Relaxed point defects in SrAl2C2 (P-3m1)

Each is one defect in a periodic cell, named by the atoms that it adds and removes. Nearby atoms may have rearranged, and its site needn't be the most stable one. Unless it was free, the lattice is the bulk crystal's, which may come from another functional.

C in place of one Al atom (Al23C25Sr12, charge +1), loosely relaxed in r2SCAN:
60
Lattice="7.0371 0 -6.5842 -3.5185 6.0943 -6.5842 3.5185 6.0943 6.5842" pbc="T T T"
Al 1.837 5.085 -9.064
Al 5.201 5.086 -9.063
C 3.497 8.109 -9.058
C 3.519 4.036 -8.575
C 5.026 7.244 -8.634
C 2.026 7.263 -8.647
Sr 1.761 3.052 -6.59
Sr 5.257 3.058 -6.593
Sr 3.519 6.138 -6.61
Sr 7.027 6.1 -6.553
Sr 1.795 9.123 -6.61
Sr 5.237 9.112 -6.619
Sr 0.002 6.107 -6.549
C 3.536 2.033 -4.598
C -1.772 5.089 -4.601
C 1.742 5.089 -4.597
C 5.281 5.063 -4.6
C -0.015 8.13 -4.596
C 3.518 8.126 -4.58
C 7.035 8.105 -4.595
C 5.287 11.184 -4.6
C 7.033 2.03 -4.376
Al 3.49 4.085 -4.156
Al 7.03 10.123 -4.157
Al 5.311 1.035 -4.111
Al 7.035 4.019 -4.1
Al -0.023 4.07 -4.118
Al -1.8 7.131 -4.103
Al 1.739 7.124 -4.115
Al 5.273 7.087 -4.117
Al 3.539 10.166 -4.115
Al 0.001 2.033 -2.465
Al 3.565 2.094 -2.48
Al 5.245 5.011 -2.477
Al 8.826 5.012 -2.481
Al 1.733 5.094 -2.459
Al 3.52 8.127 -2.468
Al 7.034 8.096 -2.458
Al -0.044 8.186 -2.476
Al 1.788 11.187 -2.459
C 1.809 1.031 -1.975
C 7.028 3.786 -2.048
C -0.035 4.099 -1.972
C 3.492 4.076 -1.991
C 1.707 7.122 -1.981
C 5.289 7.063 -1.982
C 8.781 7.062 -1.974
C 0.021 10.174 -1.99
C 3.557 10.197 -1.978
Sr 1.781 3.055 -0.006
Sr 3.526 6.091 -0.002
Sr 7.036 6.089 0.026
Sr 1.748 9.133 -0.005
Sr -0.004 12.165 -0.007
C 1.753 5.063 1.985
C 5.296 5.086 1.989
C 3.519 8.124 2.009
Al 3.548 4.076 2.43
Al 1.76 7.088 2.464
Al 5.295 7.125 2.463

Sr in place of one C atom (Al24C23Sr13, charge +2), loosely relaxed in r2SCAN:
60
Lattice="7.0371 0 -6.5842 -3.5185 6.0943 -6.5842 3.5185 6.0943 6.5842" pbc="T T T"
Al 1.773 5.103 -9.105
Al 5.166 5.096 -9.031
Al 3.382 8.225 -8.789
C 3.471 4.076 -8.639
C 1.671 7.158 -8.602
C 5.188 7.168 -8.532
Sr -0.009 6.089 -6.847
Sr 1.733 3.088 -6.627
Sr 5.127 3.111 -6.627
Sr 3.461 6.136 -6.584
Sr 6.966 6.108 -6.642
Sr 5.252 9.174 -6.557
C 3.398 2.1 -4.592
C -1.656 4.977 -4.61
C 1.589 5.158 -4.562
C 5.153 5.155 -4.599
Sr -2.389 7.455 -4.556
C 0.116 8.089 -4.599
C 7.019 8.129 -4.623
C 3.591 8.222 -4.602
C 5.297 11.259 -4.616
Al 3.432 4.126 -4.153
Al 3.518 10.219 -4.152
Al 7.045 10.151 -4.174
Al 5.066 1.06 -4.111
Al -0.033 3.799 -4.12
Al 6.865 4.208 -4.111
Al 5.266 7.157 -4.142
Al 1.95 7.309 -4.116
Al -0.15 6.17 -3.976
Al 3.419 2.116 -2.487
Al 1.729 5.135 -2.469
Al 8.718 5.051 -2.518
Al 5.162 5.155 -2.454
Al 7.002 8.137 -2.495
Al 1.731 11.167 -2.514
Al -0.076 1.974 -2.391
Al -0.083 8.21 -2.449
Al 3.568 8.216 -2.439
C -0.045 10.189 -2.052
C 1.713 1.031 -1.973
C -0.051 4.12 -2.028
C 3.441 4.122 -2.035
C 6.935 4.14 -2.012
C 8.721 7.087 -2.024
C 1.72 7.163 -2.029
C 5.25 7.158 -1.995
C 3.517 10.217 -2.035
Sr 1.778 3.214 -0.186
Sr 6.986 6.13 -0.051
Sr 5.222 3.098 0.023
Sr 3.475 6.135 0
Sr 1.73 9.133 -0.026
C 1.688 4.994 1.965
C 5.258 5.095 1.971
C 3.473 8.003 1.985
Al 3.494 4.059 2.417
Al 1.689 7.083 2.437
Al 5.22 7.105 2.447
Sr 3.405 5.964 6.356

Sr in place of one C atom (Al24C23Sr13, charge +4), loosely relaxed in r2SCAN:
60
Lattice="7.0371 0 -6.5842 -3.5185 6.0943 -6.5842 3.5185 6.0943 6.5842" pbc="T T T"
Al 5.257 4.95 -9.072
Al 1.754 4.931 -9.037
Al 3.511 7.929 -8.805
C 3.512 3.964 -8.59
C 1.768 6.979 -8.591
C 5.272 7.011 -8.617
Sr 5.134 2.956 -6.817
Sr -0.001 6.034 -6.645
Sr 5.282 9.079 -6.573
Sr 3.495 5.979 -6.538
Sr 1.746 9.109 -6.54
C 3.633 1.99 -4.616
C -1.757 4.931 -4.598
C 1.771 5.049 -4.614
C 5.262 5.208 -4.598
C 7.029 7.94 -4.557
C -0.101 8.122 -4.621
C 3.387 8.146 -4.629
C 5.282 11.016 -4.603
Sr 7.056 3.352 -4.525
Al 1.7 7.075 -4.153
Al 5.239 0.777 -4.116
Al 0.041 4.021 -4.149
Al 3.541 4.03 -4.144
Al 7.033 5.961 -4.077
Al -1.693 6.897 -4.124
Al 4.994 7.184 -4.103
Al 3.479 10.114 -4.143
Al 7.034 10.054 -4.132
Al 3.594 1.974 -2.516
Al 1.79 5.057 -2.518
Al -0.035 8.139 -2.517
Al 6.985 8.063 -2.46
Al 1.763 11.139 -2.489
Al 0.107 2.015 -2.442
Al 5.262 4.98 -2.436
Al 8.805 4.987 -2.44
Al 3.407 8.123 -2.44
C 1.817 0.979 -2.014
C 0.021 4.008 -1.963
C 3.531 4.003 -2.037
C 1.709 7.081 -2.035
C 5.238 7.055 -2.013
C 8.794 7.061 -2.01
C -0.003 10.125 -2.014
C 3.492 10.108 -1.985
C 7.038 3.938 -1.941
Sr 1.958 3.009 -0.252
Sr -0.005 6.095 -0.305
Sr 0.021 12.064 -0.086
Sr 7.043 6.024 -0.032
Sr 3.523 6.074 -0.026
Sr 1.744 9.1 -0.039
Sr 5.255 9.077 0.001
C 5.265 5.057 1.96
C 1.776 5.231 1.989
C 3.644 8.145 1.977
Al 3.501 4.083 2.437
Al 5.328 7.068 2.436
Al 2.013 7.213 2.479

Sr in place of one C atom (Al24C23Sr13, charge +6), loosely relaxed in r2SCAN:
60
Lattice="7.0371 0 -6.5842 -3.5185 6.0943 -6.5842 3.5185 6.0943 6.5842" pbc="T T T"
Sr 4.509 7.509 -11.003
Al 1.829 5.033 -9.073
Al 5.203 5.129 -8.994
C 1.714 7.161 -8.698
Al 3.385 8.226 -8.653
C 3.52 4.055 -8.569
C 5.154 7.19 -8.474
Sr 0.036 6.127 -6.919
Sr 5.169 3.084 -6.68
Sr 6.981 6.153 -6.633
Sr 3.469 6.082 -6.521
Sr 5.304 9.171 -6.488
C 3.406 2.092 -4.608
C -1.674 5.03 -4.585
C 5.153 5.135 -4.597
C 1.58 5.188 -4.551
C 0.062 8.093 -4.587
C 7.032 8.141 -4.596
C 3.582 8.207 -4.626
C 5.331 11.23 -4.621
Al -0.164 6.193 -4.153
Al 4.849 0.868 -4.068
Al -0.052 3.812 -4.081
Al 3.413 4.12 -4.118
Al 5.269 7.179 -4.124
Al 1.936 7.315 -4.08
Al 7.097 10.139 -4.123
Al 3.507 10.195 -4.14
Al 6.912 4.489 -4.045
Al 3.415 2.149 -2.482
Al 8.781 5.054 -2.467
Al 1.696 5.165 -2.452
Al 7.012 8.119 -2.464
Al 1.748 11.157 -2.513
Al -0.054 1.961 -2.419
Al 5.111 5.144 -2.429
Al -0.088 8.189 -2.42
Al 3.563 8.2 -2.428
C 6.939 4.106 -2.061
C 1.724 1.031 -1.971
C -0.05 4.082 -1.976
C 3.415 4.124 -2.006
C 5.24 7.142 -1.981
C 8.756 7.076 -1.981
C 1.713 7.177 -2.001
C -0.027 10.18 -2.021
C 3.536 10.201 -2.033
Sr 1.782 3.216 -0.226
Sr 6.976 6.093 -0.083
Sr 3.458 6.155 0.015
Sr 1.762 9.15 -0.026
Sr 5.234 9.151 -0.021
Sr 5.167 3.138 0.103
C 1.695 5.025 1.978
C 5.245 5.074 1.973
C 3.474 8.026 1.987
Al 5.203 7.089 2.443
Al 3.484 4.063 2.463
Al 1.708 7.116 2.46
Sr 3.461 5.924 6.345

Sr in place of one C atom (Al24C23Sr13, charge -2), loosely relaxed in r2SCAN:
60
Lattice="7.0371 0 -6.5842 -3.5185 6.0943 -6.5842 3.5185 6.0943 6.5842" pbc="T T T"
Al 1.784 5.005 -9.04
Al 5.246 4.981 -9.034
C 1.74 7.106 -8.764
C 5.303 7.08 -8.781
C 3.508 4.034 -8.606
Al 3.524 8.119 -8.521
Sr -0.015 6.127 -6.73
Sr 1.788 3.042 -6.568
Sr 5.254 3.061 -6.576
Sr 3.514 6.057 -6.529
Sr 1.756 9.14 -6.509
Sr 5.306 9.163 -6.521
C 3.371 2.067 -4.583
Sr 7.11 2.102 -4.575
C -1.721 4.895 -4.571
C 1.722 5.096 -4.582
C 5.152 5.208 -4.562
C 7.022 8.089 -4.574
C 0.124 8.155 -4.579
C 5.231 11.033 -4.576
C 3.507 8.135 -4.524
Al 3.47 4.101 -4.152
Al 4.765 0.723 -4.142
Al 0.034 3.996 -4.124
Al 7.02 4.758 -4.129
Al -1.205 6.747 -4.143
Al 1.812 7.11 -4.114
Al 5.241 7.172 -4.112
Al 3.486 10.118 -4.117
Al 7.041 10.092 -4.135
Al 3.469 2.098 -2.47
Al 1.739 5.09 -2.461
Al 0.035 8.181 -2.462
Al 1.762 11.178 -2.461
Al -0.007 2.022 -2.385
Al 5.182 5.094 -2.449
Al 8.881 5.091 -2.448
Al 3.51 8.13 -2.42
Al 7.04 8.102 -2.445
C 7.039 4.092 -2.205
C 1.764 1.009 -2.024
C 0.012 4.061 -2.015
C 3.489 4.083 -2.018
C 1.76 7.115 -1.983
C 5.268 7.118 -1.973
C 8.796 7.109 -2.024
C 0.026 10.158 -2.023
C 3.511 10.164 -1.986
Sr 1.802 3.091 -0.064
Sr -0.014 6.085 -0.128
Sr 7.054 6.076 -0.119
Sr 3.51 6.097 0.022
Sr 1.754 9.153 0.008
Sr 0.01 12.169 0.004
C 5.29 5.086 1.989
C 1.861 5.18 1.986
C 3.521 8.12 1.992
Al 3.554 4.088 2.441
Al 5.217 7.111 2.455
Al 1.788 7.163 2.457

Sr in place of one C atom (Al24C23Sr13, charge +3, atomic moments summing to 0.3 μB), loosely relaxed in r2SCAN:
60
Lattice="7.0371 0 -6.5842 -3.5185 6.0943 -6.5842 3.5185 6.0943 6.5842" pbc="T T T"
Al 1.776 5.104 -9.096
Al 5.175 5.1 -9.031
Al 3.369 8.231 -8.839
C 3.477 4.081 -8.618
C 1.669 7.16 -8.59
C 5.181 7.164 -8.539
Sr -0.01 6.087 -6.861
Sr 5.162 3.101 -6.634
Sr 3.461 6.127 -6.584
Sr 6.97 6.119 -6.631
Sr 5.245 9.173 -6.558
C 3.398 2.103 -4.59
C -1.644 4.972 -4.609
C 1.601 5.17 -4.558
C 5.157 5.15 -4.596
Sr -2.393 7.439 -4.592
C 0.118 8.075 -4.597
C 7.021 8.14 -4.625
C 3.591 8.223 -4.619
C 5.309 11.267 -4.612
Al 3.514 10.218 -4.155
Al 7.05 10.157 -4.16
Al 5.06 1.062 -4.094
Al -0.031 3.795 -4.117
Al 3.441 4.122 -4.135
Al 6.864 4.211 -4.089
Al 5.265 7.161 -4.144
Al 1.953 7.31 -4.113
Al -0.138 6.164 -4.011
Al 3.415 2.115 -2.48
Al 1.737 5.145 -2.463
Al 8.715 5.053 -2.51
Al 7.007 8.143 -2.491
Al 1.723 11.161 -2.518
Al -0.073 1.965 -2.405
Al 5.162 5.161 -2.443
Al -0.082 8.199 -2.446
Al 3.566 8.216 -2.444
C 1.711 1.022 -1.978
C -0.046 4.121 -2.029
C 3.444 4.122 -2.02
C 6.929 4.141 -1.987
C 8.722 7.086 -2.026
C 1.722 7.165 -2.019
C 5.246 7.166 -1.989
C -0.054 10.179 -2.049
C 3.511 10.212 -2.036
Sr 1.756 3.219 -0.21
Sr 5.206 3.111 0.021
Sr 3.477 6.135 0.007
Sr 6.987 6.137 -0.048
Sr 1.733 9.141 -0.026
Sr 5.26 9.176 -0.045
C 1.679 5.001 1.966
C 5.247 5.085 1.965
C 3.476 8.004 1.976
Al 3.481 4.056 2.428
Al 1.691 7.087 2.439
Al 5.219 7.1 2.443
Sr 3.387 5.956 6.34

Sr in place of one C atom (Al24C23Sr13, charge +5, atomic moments summing to 0.3 μB), loosely relaxed in r2SCAN:
60
Lattice="7.0371 0 -6.5842 -3.5185 6.0943 -6.5842 3.5185 6.0943 6.5842" pbc="T T T"
Al 5.244 4.94 -9.079
Al 1.775 4.914 -9.041
C 1.778 6.998 -8.655
C 5.26 7.036 -8.679
Al 3.507 7.958 -8.702
C 3.517 3.954 -8.601
Sr 5.141 2.964 -6.82
Sr 0.024 6.04 -6.671
Sr 3.495 5.954 -6.506
Sr 1.723 9.139 -6.511
Sr 5.303 9.1 -6.547
C 3.613 1.995 -4.622
C -1.752 4.942 -4.616
C 1.775 5.051 -4.62
C 5.271 5.178 -4.601
C 7.031 7.929 -4.567
C -0.078 8.134 -4.628
C 3.401 8.139 -4.642
C 5.285 11.021 -4.612
Sr 7.056 3.267 -4.453
Al 0.051 4.017 -4.154
Al 1.718 7.078 -4.154
Al 5.087 0.731 -4.103
Al 3.536 4.033 -4.14
Al 7.033 5.933 -4.121
Al -1.538 6.854 -4.115
Al 5.005 7.175 -4.1
Al 7.04 10.047 -4.135
Al 3.474 10.112 -4.143
Al 3.567 2.008 -2.502
Al 1.783 5.067 -2.521
Al 6.991 8.046 -2.464
Al -0.009 8.175 -2.509
Al 1.77 11.147 -2.484
Al 0.098 2.018 -2.442
Al 5.26 4.98 -2.432
Al 8.8 4.989 -2.43
Al 3.419 8.123 -2.441
C 1.816 0.99 -2.008
C 0.012 4.018 -1.977
C 3.52 4.017 -2.037
C 1.711 7.092 -2.039
C 5.237 7.05 -2.014
C 8.796 7.056 -2.007
C 0.002 10.142 -2.009
C 3.504 10.111 -1.995
C 7.033 3.93 -1.906
Sr -0.029 6.107 -0.326
Sr 1.938 3.043 -0.245
Sr 7.023 6.023 -0.052
Sr 0.024 12.076 -0.09
Sr 3.512 6.082 -0.033
Sr 1.76 9.103 -0.041
Sr 5.257 9.067 -0.003
C 5.264 5.061 1.965
C 1.764 5.2 1.987
C 3.631 8.142 1.977
Al 3.5 4.102 2.443
Al 5.31 7.064 2.439
Al 2.006 7.2 2.482

Al in place of one C atom (Al25C23Sr12, charge -1), loosely relaxed in r2SCAN:
60
Lattice="7.0371 0 -6.5842 -3.5185 6.0943 -6.5842 3.5185 6.0943 6.5842" pbc="T T T"
Al 1.744 5.04 -9.029
Al 5.278 5.05 -9.046
Al 3.525 8.132 -9.02
C 3.497 4.072 -8.595
C 1.728 7.098 -8.547
C 5.311 7.087 -8.543
Sr 5.115 3.132 -6.653
Sr -0.045 6.103 -6.601
Sr 3.503 6.123 -6.595
Sr 1.781 9.138 -6.588
Sr 5.271 9.121 -6.574
Sr 1.741 3.057 -6.538
Al 7.038 2.033 -4.952
C 3.419 2.046 -4.575
C -1.726 4.994 -4.565
C 1.762 5.082 -4.595
C 5.229 5.164 -4.559
C 0.104 8.129 -4.57
C 3.517 8.125 -4.582
C 7.032 8.129 -4.595
C 5.223 11.086 -4.571
Al 5.068 0.894 -4.125
Al 0.011 4.031 -4.109
Al 3.516 4.088 -4.121
Al 7.034 4.302 -4.116
Al -1.552 6.997 -4.119
Al 1.797 7.11 -4.124
Al 5.257 7.137 -4.123
Al 3.498 10.13 -4.127
Al 7.026 10.153 -4.123
Al 3.488 2.047 -2.465
Al 1.758 5.089 -2.468
Al 8.822 5.095 -2.462
Al 7.021 8.125 -2.469
Al 1.77 11.166 -2.47
Al -0.002 2.036 -2.383
Al 5.25 5.111 -2.441
Al 0.042 8.133 -2.44
Al 3.518 8.129 -2.434
C 1.757 1 -1.999
C 0.013 4.077 -2.003
C 3.527 4.078 -2.006
C 7.035 4.106 -1.96
C 1.778 7.102 -1.964
C 5.273 7.131 -1.967
C 8.778 7.121 -1.995
C 0.006 10.14 -2.007
C 3.499 10.149 -1.967
Sr 1.914 3.132 -0.068
Sr -0.001 12.024 -0.078
Sr 0.013 6.045 -0.014
Sr 3.531 6.111 0.033
Sr 7.064 6.129 -0.023
Sr 1.759 9.121 0.038
C 5.285 5.08 1.99
C 1.823 5.153 2.017
C 3.513 8.128 1.996
Al 3.537 4.058 2.464
Al 1.779 7.145 2.478
Al 5.236 7.113 2.474

Al in place of one Sr atom (Al25C24Sr11, charge +1), relaxed in r2SCAN:
60
Lattice="7.0371 0 -6.5842 -3.5185 6.0943 -6.5842 3.5185 6.0943 6.5842" pbc="T T T"
Al 3.524 6.092 -11.98
Al 1.777 5.098 -9.012
Al 5.256 5.084 -9.013
Al 3.53 8.103 -9.014
C 3.514 4.04 -8.58
C 1.744 7.128 -8.58
C 5.304 7.118 -8.581
Sr 5.314 2.954 -6.636
Sr -0.107 6.111 -6.626
Sr 3.525 6.094 -6.56
Sr 5.347 9.222 -6.634
C 7.042 1.895 -4.628
C 3.511 2.044 -4.631
C -1.875 5.144 -4.62
C 1.738 5.083 -4.634
C 5.287 5.06 -4.629
C 0.021 8.13 -4.631
C 3.536 8.141 -4.631
C 7.031 8.112 -4.633
C 5.399 11.248 -4.628
Al 3.517 4.065 -4.158
Al 1.765 7.114 -4.156
Al 5.281 7.108 -4.158
Al 5.174 1.081 -4.059
Al 0.006 4.033 -4.14
Al 7.063 4.084 -4.142
Al -1.648 7.171 -4.057
Al 7.036 10.034 -4.057
Al 3.492 10.168 -4.14
Al -0.016 1.954 -2.469
Al 3.469 2.068 -2.465
Al 1.751 5.086 -2.489
Al 5.278 5.069 -2.487
Al 8.871 5.103 -2.468
Al 3.533 8.132 -2.488
Al 7.03 8.062 -2.467
Al 0.062 8.151 -2.465
Al 1.707 11.227 -2.466
C 1.763 1.039 -2.062
C 8.773 7.102 -2.065
C 0.022 10.145 -2.061
C 7.063 4.04 -2.048
C -0.03 4.055 -2.047
C 3.506 4.071 -2.02
C 1.776 7.12 -2.018
C 5.279 7.094 -2.019
C 3.533 10.192 -2.049
Sr 1.704 2.982 -0.061
Sr 7.13 6.079 -0.063
Sr 1.729 9.234 -0.058
Sr 5.277 3.062 -0.02
Sr 0.009 6.089 -0.019
Sr 3.524 6.09 -0.045
Sr 5.276 9.135 -0.018
C 1.764 5.06 1.928
C 5.296 5.094 1.929
C 3.506 8.132 1.926
Al 3.527 4.067 2.405
Al 1.758 7.108 2.406
Al 5.276 7.116 2.404

One C vacancy (Al48C47Sr24, charge +2), relaxed in r2SCAN:
119
Lattice="10.5556 6.0943 0 0 12.1886 0 0 0 13.1683" pbc="T T T"
C 3.525 2.041 1.972
C 1.77 5.08 1.971
C 5.276 5.079 1.975
C 0 8.129 1.975
C 3.52 8.122 1.977
C 7.03 8.136 1.976
C 1.755 11.164 1.973
C 5.278 11.173 1.974
C 8.785 11.177 1.976
C 7.041 14.224 1.976
C 8.802 17.259 1.972
Al 3.528 4.068 2.446
Al 7.024 4.058 2.45
Al 0.001 10.149 2.446
Al 3.532 10.152 2.449
Al 7.029 10.164 2.448
Al 5.29 13.196 2.449
Al 8.799 13.22 2.45
Al 0 4.258 2.498
Al 8.63 7.015 2.497
Al 1.758 7.125 2.45
Al 5.267 7.102 2.45
Al 1.932 13.105 2.5
Al 0.004 2.03 4.123
Al 3.552 2.065 4.133
Al 1.804 5.088 4.132
Al 5.287 5.084 4.121
Al 0.001 8.117 4.12
Al 3.519 8.125 4.119
Al 7.006 8.16 4.131
Al 1.748 11.128 4.132
Al 5.271 11.178 4.121
Al 8.753 11.184 4.132
Al 7.039 14.221 4.119
Al 8.811 17.225 4.131
C 1.761 1.016 4.544
C 0.002 4.058 4.543
C 8.802 7.113 4.543
C 3.533 4.069 4.59
C 1.763 7.104 4.587
C 5.283 7.114 4.588
C 0.002 10.144 4.59
C 3.516 10.156 4.586
C 7.028 10.164 4.592
C 5.279 13.209 4.586
C 8.796 13.2 4.588
C 7.045 16.253 4.587
Sr 1.764 3.051 6.601
Sr 5.287 3.053 6.591
Sr 0 6.097 6.583
Sr 3.527 6.1 6.592
Sr 7.035 6.094 6.583
Sr 1.76 9.132 6.591
Sr 5.27 9.147 6.591
Sr 8.792 9.145 6.598
Sr -0.001 12.184 6.6
Sr 3.52 12.189 6.586
Sr 7.029 12.194 6.592
Sr 8.797 15.227 6.592
C 0 2.033 8.556
C 3.518 2.031 8.559
C 1.759 5.079 8.557
C 5.276 5.079 8.56
C 8.797 5.081 8.557
C 0 8.129 8.56
C 3.518 8.127 8.557
C 7.038 8.126 8.557
C 1.76 11.176 8.559
C 5.28 11.172 8.558
C 8.798 11.174 8.557
C 7.037 14.221 8.557
Al 1.761 1.016 9.032
Al 0.001 4.065 9.031
Al 3.518 4.062 9.032
Al 7.034 4.062 9.032
Al 1.76 7.115 9.032
Al 5.275 7.109 9.031
Al 8.797 7.11 9.031
Al 0.001 10.16 9.032
Al 3.523 10.155 9.032
Al 7.04 10.156 9.03
Al 5.283 13.203 9.032
Al 8.797 13.209 9.032
Al 0.001 2.032 10.692
Al 1.762 5.09 10.689
Al 5.276 5.077 10.694
Al 0.001 8.129 10.694
Al 3.52 8.126 10.693
Al 7.029 8.12 10.688
Al 1.77 11.166 10.689
Al 5.283 11.171 10.694
Al 8.798 11.184 10.688
Al 3.531 14.215 10.689
Al 7.038 14.22 10.693
Al 8.788 17.261 10.689
C 1.761 1.016 11.179
C 0.002 4.062 11.177
C 3.514 4.058 11.178
C 7.036 4.062 11.17
C 1.76 7.113 11.17
C 5.278 7.107 11.17
C 8.799 7.111 11.177
C 0.002 10.165 11.177
C 3.525 10.156 11.17
C 7.047 10.153 11.177
C 5.283 13.201 11.17
C 8.799 13.207 11.17
Sr 1.797 3.067 13.079
Sr 0.004 6.102 13.122
Sr 3.526 6.105 13.143
Sr 7.034 6.089 13.122
Sr 1.766 9.13 13.143
Sr 5.268 9.14 13.143
Sr 8.763 9.165 13.082
Sr 0.005 12.145 13.079
Sr 3.532 12.182 13.12
Sr 7.035 12.2 13.143
Sr 5.293 15.237 13.144
Sr 8.793 15.227 13.143
